Relaxed structures from a DFT study of SiCl4 adsorbed on hydroxylated monoclinic ZrO2(001), with 7.5 bridging OH per nm²

They can include metastable forms and reference structures, such as a clean host or a free molecule. Learned potentials proposed many of the starting structures, and made any amorphous part.

A slab (Cl4H16O72SiZr32), relaxed in r2SCAN+rVV10 with the first 36 atoms held:
125
Lattice="10.2553 0 0 0 10.4642 0 0 0 33" pbc="T T F"
H 3.344 1.965 5.001
H 8.471 1.965 5.001
H 3.344 7.197 5
H 8.47 7.197 5.002
O 3.894 1.322 5.456
O 9.021 1.323 5.457
O 3.893 6.554 5.456
O 9.021 6.554 5.457
H 0.603 0.282 5.557
H 5.73 0.278 5.562
H 0.602 5.511 5.561
H 5.73 5.51 5.561
O 4.349 3.903 5.783
O 9.478 3.904 5.783
O 4.349 9.136 5.783
O 9.477 9.136 5.783
O 1.222 0.825 6.076
O 6.349 0.824 6.078
O 1.222 6.057 6.077
O 6.349 6.056 6.077
Zr 3.026 5.014 6.702
Zr 8.153 5.014 6.702
Zr 3.026 10.246 6.702
Zr 8.154 10.246 6.702
Zr 5.121 2.435 6.93
Zr 10.249 2.435 6.93
Zr 5.122 7.667 6.93
Zr 10.249 7.667 6.93
O 1.74 3.493 7.247
O 6.868 3.492 7.246
O 1.74 8.725 7.247
O 6.868 8.724 7.247
O 3.649 1.244 8.036
O 8.777 1.244 8.037
O 3.649 6.476 8.036
O 8.777 6.476 8.037
O 4.068 3.927 8.344
O 9.199 3.924 8.341
O 4.069 9.154 8.331
O 9.197 9.155 8.332
O 0.865 1.633 8.83
O 5.987 1.646 8.847
O 0.868 6.862 8.84
O 5.982 6.878 8.854
Zr 2.492 2.804 9.239
Zr 7.622 2.807 9.245
Zr 2.5 8.027 9.238
Zr 7.625 8.033 9.235
Zr 4.76 0.219 9.664
Zr 9.879 0.228 9.666
Zr 4.764 5.453 9.689
Zr 9.895 5.452 9.679
O 1.314 4.28 10.011
O 6.452 4.3 9.986
O 1.301 9.502 9.987
O 6.441 9.517 9.982
O 3.189 1.337 10.612
O 8.311 1.338 10.628
O 8.317 6.568 10.633
O 3.178 6.568 10.666
O 3.66 3.884 10.929
O 8.796 3.883 10.931
O 3.654 9.102 10.9
O 8.779 9.112 10.909
O 0.418 0.952 11.521
O 5.517 0.91 11.56
O 5.52 6.139 11.589
O 0.416 6.174 11.561
Zr 2.099 10.245 11.832
Zr 2.096 4.996 11.903
Zr 7.238 4.995 11.898
Zr 7.21 10.219 11.869
Zr 4.378 2.438 12.299
Zr 9.478 2.414 12.313
Zr 4.328 7.639 12.329
Zr 9.436 7.636 12.298
O 6.07 3.502 12.634
O 0.908 3.536 12.685
O 0.831 8.838 12.7
O 5.971 8.779 12.674
O 2.796 1.303 13.189
O 7.897 1.292 13.214
O 7.881 6.532 13.232
O 2.711 6.535 13.342
O 3.186 9.224 13.444
O 3.264 4.018 13.523
O 8.38 3.996 13.541
O 8.308 9.205 13.48
O 10.25 1.66 14.248
O 5.088 1.776 14.303
O 5.013 7.005 14.321
O 10.184 6.987 14.257
Zr 1.626 8.085 14.523
Zr 1.745 2.714 14.562
Zr 6.877 2.771 14.595
Zr 6.813 8.009 14.619
Zr 3.846 0.201 14.799
Zr 8.927 0.187 14.847
Zr 3.823 5.45 14.941
Zr 8.922 5.478 14.958
O 5.644 4.444 15.248
O 0.42 4.208 15.371
O 5.685 9.715 15.391
O 0.512 9.678 15.452
O 2.463 1.216 15.756
O 7.619 1.304 15.783
H 6.226 5.042 15.767
O 7.438 6.496 15.75
H 1.165 10.342 15.77
O 2.167 6.476 15.947
O 3.041 8.989 15.878
H 6.304 10.307 15.861
O 2.935 3.82 16.019
O 8.124 9.059 16.036
O 7.995 3.891 16.115
H 0.838 4.491 16.193
H 8.51 3.261 16.625
H 8.642 8.464 16.591
H 3.268 3.356 16.789
H 2.954 8.967 16.839
Cl 10.017 6.568 17.384
Cl 4.361 6.179 17.537
Si 2.079 6.409 17.581
Cl 1.84 4.721 18.739
Cl 2.143 8.108 18.751

A slab (Cl4H16O72SiZr32), relaxed in r2SCAN+rVV10 with the first 36 atoms held:
125
Lattice="10.2553 0 0 0 10.4642 0 0 0 33" pbc="T T F"
H 3.344 1.965 5.001
H 8.471 1.965 5.001
H 3.344 7.197 5
H 8.47 7.197 5.002
O 3.894 1.322 5.456
O 9.021 1.323 5.457
O 3.893 6.554 5.456
O 9.021 6.554 5.457
H 0.603 0.282 5.557
H 5.73 0.278 5.562
H 0.602 5.511 5.561
H 5.73 5.51 5.561
O 4.349 3.903 5.783
O 9.478 3.904 5.783
O 4.349 9.136 5.783
O 9.477 9.136 5.783
O 1.222 0.825 6.076
O 6.349 0.824 6.078
O 1.222 6.057 6.077
O 6.349 6.056 6.077
Zr 3.026 5.014 6.702
Zr 8.153 5.014 6.702
Zr 3.026 10.246 6.702
Zr 8.154 10.246 6.702
Zr 5.121 2.435 6.93
Zr 10.249 2.435 6.93
Zr 5.122 7.667 6.93
Zr 10.249 7.667 6.93
O 1.74 3.493 7.247
O 6.868 3.492 7.246
O 1.74 8.725 7.247
O 6.868 8.724 7.247
O 3.649 1.244 8.036
O 8.777 1.244 8.037
O 3.649 6.476 8.036
O 8.777 6.476 8.037
O 4.07 3.922 8.332
O 9.196 3.922 8.331
O 4.072 9.156 8.341
O 9.195 9.159 8.344
O 5.995 1.63 8.841
O 0.86 6.878 8.847
O 5.993 6.865 8.831
O 0.854 1.645 8.854
Zr 2.498 2.8 9.235
Zr 7.628 2.795 9.238
Zr 2.494 8.039 9.244
Zr 7.619 8.035 9.24
Zr 4.768 0.22 9.679
Zr 9.892 0.221 9.69
Zr 4.751 5.459 9.666
Zr 9.888 5.451 9.665
O 1.313 4.284 9.983
O 6.429 4.269 9.988
O 1.324 9.531 9.986
O 6.442 9.511 10.011
O 3.189 1.335 10.633
O 3.183 6.569 10.628
O 8.316 6.568 10.613
O 8.305 1.335 10.667
O 3.651 3.879 10.909
O 8.782 3.869 10.9
O 3.668 9.114 10.932
O 8.787 9.116 10.93
O 5.545 6.183 11.522
O 0.392 0.906 11.59
O 5.543 0.941 11.562
O 0.39 6.141 11.56
Zr 7.227 5.011 11.833
Zr 2.082 4.986 11.869
Zr 2.11 10.225 11.898
Zr 7.223 10.227 11.904
Zr 4.309 2.403 12.299
Zr 9.456 2.406 12.33
Zr 4.35 7.645 12.313
Zr 9.505 7.669 12.299
O 0.941 8.733 12.634
O 0.843 3.546 12.675
O 5.958 3.604 12.701
O 6.037 8.766 12.685
O 2.753 1.298 13.233
O 2.77 6.523 13.214
O 7.924 6.533 13.19
O 7.839 1.301 13.344
O 8.313 3.99 13.445
O 3.18 3.971 13.481
O 3.253 9.226 13.542
O 8.392 9.248 13.525
O 5.123 6.891 14.248
O 5.056 1.753 14.259
O 10.141 1.771 14.322
O 10.215 7.006 14.303
Zr 6.754 2.85 14.524
Zr 1.686 2.776 14.62
Zr 6.872 7.944 14.563
Zr 1.749 8.001 14.595
Zr 3.8 5.418 14.847
Zr 8.974 5.431 14.799
Zr 8.951 0.216 14.943
Zr 3.794 0.244 14.959
O 0.517 9.675 15.248
O 0.557 4.481 15.393
O 5.547 9.438 15.371
O 5.639 4.444 15.452
O 2.312 1.264 15.752
H 6.293 5.107 15.771
O 7.591 6.446 15.758
O 2.492 6.535 15.783
H 1.099 10.268 15.771
O 7.294 1.242 15.95
O 8.167 3.755 15.878
H 1.177 5.073 15.862
O 2.996 3.827 16.038
O 8.061 9.051 16.02
O 2.866 9.122 16.116
H 5.969 9.728 16.188
H 3.513 3.232 16.595
H 3.379 8.492 16.629
H 8.079 3.733 16.84
H 8.397 8.583 16.788
Cl 4.892 1.326 17.39
Cl 9.49 0.943 17.537
Si 7.205 1.171 17.584
Cl 6.972 9.947 18.745
Cl 7.272 2.874 18.751

A slab (Cl4H16O72SiZr32), relaxed in r2SCAN+rVV10 with the first 36 atoms held:
125
Lattice="10.2553 0 0 0 10.4642 0 0 0 33" pbc="T T F"
H 3.344 1.965 5.001
H 8.471 1.965 5.001
H 3.344 7.197 5
H 8.47 7.197 5.002
O 3.894 1.322 5.456
O 9.021 1.323 5.457
O 3.893 6.554 5.456
O 9.021 6.554 5.457
H 0.603 0.282 5.557
H 5.73 0.278 5.562
H 0.602 5.511 5.561
H 5.73 5.51 5.561
O 4.349 3.903 5.783
O 9.478 3.904 5.783
O 4.349 9.136 5.783
O 9.477 9.136 5.783
O 1.222 0.825 6.076
O 6.349 0.824 6.078
O 1.222 6.057 6.077
O 6.349 6.056 6.077
Zr 3.026 5.014 6.702
Zr 8.153 5.014 6.702
Zr 3.026 10.246 6.702
Zr 8.154 10.246 6.702
Zr 5.121 2.435 6.93
Zr 10.249 2.435 6.93
Zr 5.122 7.667 6.93
Zr 10.249 7.667 6.93
O 1.74 3.493 7.247
O 6.868 3.492 7.246
O 1.74 8.725 7.247
O 6.868 8.724 7.247
O 3.649 1.244 8.036
O 8.777 1.244 8.037
O 3.649 6.476 8.036
O 8.777 6.476 8.037
O 4.068 3.928 8.344
O 9.2 3.924 8.341
O 4.069 9.154 8.33
O 9.197 9.154 8.332
O 0.865 1.634 8.831
O 5.988 1.645 8.845
O 0.867 6.863 8.841
O 5.981 6.877 8.855
Zr 2.491 2.804 9.24
Zr 7.622 2.807 9.243
Zr 2.501 8.028 9.238
Zr 7.626 8.031 9.235
Zr 4.761 0.218 9.664
Zr 9.878 0.227 9.665
Zr 4.762 5.455 9.691
Zr 9.897 5.452 9.679
O 1.318 4.282 10.01
O 6.449 4.301 9.986
O 1.301 9.501 9.987
O 6.442 9.515 9.983
O 3.189 1.336 10.613
O 8.311 1.338 10.626
O 8.318 6.567 10.633
O 3.177 6.569 10.67
O 3.661 3.884 10.932
O 8.795 3.883 10.928
O 3.657 9.102 10.896
O 8.779 9.111 10.91
O 0.415 0.95 11.522
O 5.521 0.912 11.555
O 5.519 6.143 11.592
O 0.417 6.172 11.564
Zr 2.1 10.247 11.83
Zr 2.101 4.997 11.908
Zr 7.234 4.991 11.894
Zr 7.211 10.22 11.869
Zr 4.376 2.434 12.3
Zr 9.481 2.416 12.309
Zr 4.329 7.646 12.333
Zr 9.439 7.635 12.298
O 6.07 3.496 12.633
O 0.915 3.533 12.676
O 0.826 8.837 12.7
O 5.969 8.789 12.682
O 2.796 1.308 13.191
O 7.904 1.289 13.212
O 7.881 6.528 13.23
O 2.715 6.537 13.354
O 3.173 9.239 13.43
O 3.27 4.019 13.53
O 8.381 3.99 13.532
O 8.311 9.203 13.485
O 10.25 1.673 14.248
O 5.099 1.75 14.301
O 5.011 7.021 14.326
O 10.188 6.983 14.262
Zr 1.63 8.086 14.522
Zr 1.749 2.715 14.56
Zr 6.878 2.762 14.591
Zr 6.823 8.009 14.623
Zr 3.837 0.198 14.814
Zr 8.941 0.19 14.845
Zr 8.92 5.469 14.94
Zr 3.829 5.457 14.958
O 5.657 4.449 15.226
O 0.427 4.224 15.362
O 0.537 9.676 15.448
O 5.659 9.679 15.437
O 2.449 1.212 15.751
O 7.633 1.303 15.779
H 6.221 5.019 15.79
O 7.465 6.509 15.753
H 1.179 10.313 15.836
O 3.054 8.98 15.911
H 6.284 10.256 15.915
O 2.954 3.819 16.008
O 2.143 6.489 15.968
O 8.125 9.074 16.041
O 7.999 3.89 16.108
H 0.903 4.568 16.125
H 3.652 8.464 16.464
H 8.52 3.264 16.617
H 8.631 8.479 16.607
H 3.167 3.443 16.865
Cl 9.998 6.571 17.435
Cl 4.433 6.291 17.452
Si 1.969 6.483 17.597
Cl 1.925 4.761 18.726
Cl 2.139 8.13 18.781

A slab (Cl4H16O72SiZr32), relaxed in r2SCAN+rVV10 with the first 36 atoms held:
125
Lattice="10.2553 0 0 0 10.4642 0 0 0 33" pbc="T T F"
H 3.344 1.965 5.001
H 8.471 1.965 5.001
H 3.344 7.197 5
H 8.47 7.197 5.002
O 3.894 1.322 5.456
O 9.021 1.323 5.457
O 3.893 6.554 5.456
O 9.021 6.554 5.457
H 0.603 0.282 5.557
H 5.73 0.278 5.562
H 0.602 5.511 5.561
H 5.73 5.51 5.561
O 4.349 3.903 5.783
O 9.478 3.904 5.783
O 4.349 9.136 5.783
O 9.477 9.136 5.783
O 1.222 0.825 6.076
O 6.349 0.824 6.078
O 1.222 6.057 6.077
O 6.349 6.056 6.077
Zr 3.026 5.014 6.702
Zr 8.153 5.014 6.702
Zr 3.026 10.246 6.702
Zr 8.154 10.246 6.702
Zr 5.121 2.435 6.93
Zr 10.249 2.435 6.93
Zr 5.122 7.667 6.93
Zr 10.249 7.667 6.93
O 1.74 3.493 7.247
O 6.868 3.492 7.246
O 1.74 8.725 7.247
O 6.868 8.724 7.247
O 3.649 1.244 8.036
O 8.777 1.244 8.037
O 3.649 6.476 8.036
O 8.777 6.476 8.037
O 4.069 3.924 8.34
O 9.196 3.918 8.34
O 9.198 9.158 8.336
O 4.062 9.153 8.353
O 0.864 1.635 8.84
O 5.993 1.629 8.837
O 0.869 6.865 8.834
O 5.995 6.864 8.828
Zr 2.495 2.803 9.241
Zr 7.621 2.799 9.244
Zr 7.622 8.034 9.23
Zr 2.488 8.035 9.251
Zr 4.753 0.228 9.679
Zr 9.886 0.228 9.674
Zr 9.897 5.446 9.669
Zr 4.762 5.463 9.674
O 1.312 4.267 10.01
O 6.44 4.283 9.993
O 1.311 9.517 10.005
O 6.419 9.492 10.007
O 3.188 1.347 10.63
O 8.327 1.343 10.627
O 3.188 6.579 10.645
O 8.321 6.569 10.619
O 3.663 3.897 10.927
O 8.794 3.888 10.936
O 8.776 9.116 10.905
O 3.646 9.132 10.975
O 5.55 0.954 11.536
O 0.42 6.162 11.527
O 5.544 6.191 11.54
O 0.417 0.939 11.567
Zr 2.107 5.009 11.897
Zr 7.218 4.991 11.887
Zr 2.082 10.222 11.902
Zr 7.212 10.219 11.871
Zr 4.357 2.431 12.291
Zr 9.498 2.438 12.323
Zr 4.342 7.641 12.342
Zr 9.441 7.62 12.263
O 0.916 3.567 12.727
O 6.018 3.551 12.675
O 0.875 8.756 12.662
O 5.944 8.866 12.738
O 2.8 1.291 13.221
O 7.912 1.293 13.21
O 7.88 6.524 13.212
O 2.758 6.515 13.282
O 3.277 3.977 13.524
O 8.362 3.982 13.526
O 8.335 9.19 13.486
O 3.17 9.185 13.646
O 5.12 6.941 14.222
O 10.22 6.894 14.167
O 5.102 1.714 14.284
O 10.216 1.79 14.312
Zr 1.75 2.769 14.616
Zr 6.886 2.772 14.606
Zr 1.546 8.024 14.599
Zr 6.855 8.006 14.624
Zr 3.884 0.221 14.846
Zr 8.915 0.233 14.833
Zr 3.911 5.427 14.882
Zr 8.941 5.439 14.914
O 0.559 9.804 15.224
O 5.713 4.407 15.324
H 1.201 0.046 15.51
O 0.491 4.338 15.476
O 5.58 9.586 15.509
O 2.423 1.134 15.77
O 7.628 1.355 15.789
O 2.465 6.532 15.829
O 7.618 6.575 15.769
O 3.041 3.8 15.996
H 6.226 4.853 16.019
O 8.056 3.903 16.116
H 1 4.819 16.149
O 8.085 9.163 16.056
H 6.165 9.976 16.179
O 2.748 8.803 16.425
H 8.562 3.273 16.636
H 8.617 8.585 16.621
H 2.857 3.924 16.944
H 2.363 9.49 16.991
Cl 0.241 7.45 17.158
Cl 4.778 6.719 17.308
Si 2.619 7.218 17.399
Cl 2.163 5.354 18.457
Cl 2.682 8.365 19.169

A slab (Cl4H16O72SiZr32), relaxed in r2SCAN+rVV10 with the first 36 atoms held:
125
Lattice="10.2553 0 0 0 10.4642 0 0 0 33" pbc="T T F"
H 3.344 1.965 5.001
H 8.471 1.965 5.001
H 3.344 7.197 5
H 8.47 7.197 5.002
O 3.894 1.322 5.456
O 9.021 1.323 5.457
O 3.893 6.554 5.456
O 9.021 6.554 5.457
H 0.603 0.282 5.557
H 5.73 0.278 5.562
H 0.602 5.511 5.561
H 5.73 5.51 5.561
O 4.349 3.903 5.783
O 9.478 3.904 5.783
O 4.349 9.136 5.783
O 9.477 9.136 5.783
O 1.222 0.825 6.076
O 6.349 0.824 6.078
O 1.222 6.057 6.077
O 6.349 6.056 6.077
Zr 3.026 5.014 6.702
Zr 8.153 5.014 6.702
Zr 3.026 10.246 6.702
Zr 8.154 10.246 6.702
Zr 5.121 2.435 6.93
Zr 10.249 2.435 6.93
Zr 5.122 7.667 6.93
Zr 10.249 7.667 6.93
O 1.74 3.493 7.247
O 6.868 3.492 7.246
O 1.74 8.725 7.247
O 6.868 8.724 7.247
O 3.649 1.244 8.036
O 8.777 1.244 8.037
O 3.649 6.476 8.036
O 8.777 6.476 8.037
O 4.069 3.922 8.33
O 9.196 3.922 8.332
O 4.068 9.159 8.344
O 9.199 9.156 8.341
O 0.868 1.63 8.84
O 0.865 6.866 8.831
O 5.989 6.876 8.844
O 5.982 1.644 8.855
Zr 2.501 2.796 9.238
Zr 7.625 2.799 9.235
Zr 2.492 8.036 9.24
Zr 7.622 8.039 9.244
Zr 4.762 0.222 9.691
Zr 9.896 0.22 9.68
Zr 4.761 5.45 9.664
Zr 9.878 5.459 9.665
O 1.3 4.269 9.987
O 6.44 4.281 9.984
O 1.316 9.513 10.011
O 6.448 9.531 9.988
O 8.318 1.335 10.633
O 3.189 6.568 10.612
O 8.311 6.57 10.626
O 3.177 1.336 10.669
O 3.656 3.87 10.897
O 8.778 3.879 10.91
O 3.661 9.115 10.932
O 8.795 9.115 10.93
O 0.416 6.183 11.521
O 0.416 0.94 11.563
O 5.52 0.912 11.592
O 5.521 6.146 11.553
Zr 2.099 5.014 11.831
Zr 7.211 4.987 11.87
Zr 2.099 10.228 11.907
Zr 7.234 10.223 11.896
Zr 4.328 2.413 12.333
Zr 9.438 2.402 12.298
Zr 9.48 7.648 12.31
Zr 4.377 7.665 12.3
O 6.067 8.732 12.638
O 0.825 3.604 12.701
O 5.966 3.558 12.685
O 0.912 8.768 12.681
O 7.88 1.296 13.231
O 2.797 6.54 13.19
O 7.903 6.521 13.212
O 2.715 1.304 13.35
O 3.171 4.005 13.432
O 8.31 3.97 13.485
O 8.38 9.223 13.536
O 3.269 9.25 13.529
O 10.251 6.9 14.246
O 10.188 1.748 14.26
O 5.011 1.785 14.327
O 5.1 6.981 14.302
Zr 1.629 2.851 14.523
Zr 6.822 2.776 14.623
Zr 1.749 7.946 14.561
Zr 6.878 7.994 14.594
Zr 3.838 5.429 14.813
Zr 8.941 5.421 14.845
Zr 8.921 0.237 14.944
Zr 3.827 0.221 14.954
O 5.651 9.676 15.239
O 0.535 4.441 15.448
O 5.659 4.446 15.44
O 0.422 9.446 15.37
O 7.459 1.273 15.753
H 1.178 5.075 15.839
O 2.452 6.444 15.752
O 7.633 6.533 15.78
H 6.221 10.251 15.793
O 3.053 3.747 15.908
H 6.286 5.026 15.913
O 2.148 1.254 15.961
O 8.127 3.837 16.04
O 2.952 9.049 16.01
O 7.996 9.122 16.112
H 0.87 9.763 16.162
H 3.63 3.245 16.495
H 8.636 3.244 16.606
H 8.513 8.496 16.626
H 3.174 8.665 16.86
Cl 9.999 1.329 17.42
Cl 4.41 1.053 17.473
Si 1.987 1.237 17.592
Cl 1.907 9.979 18.723
Cl 2.121 2.892 18.775
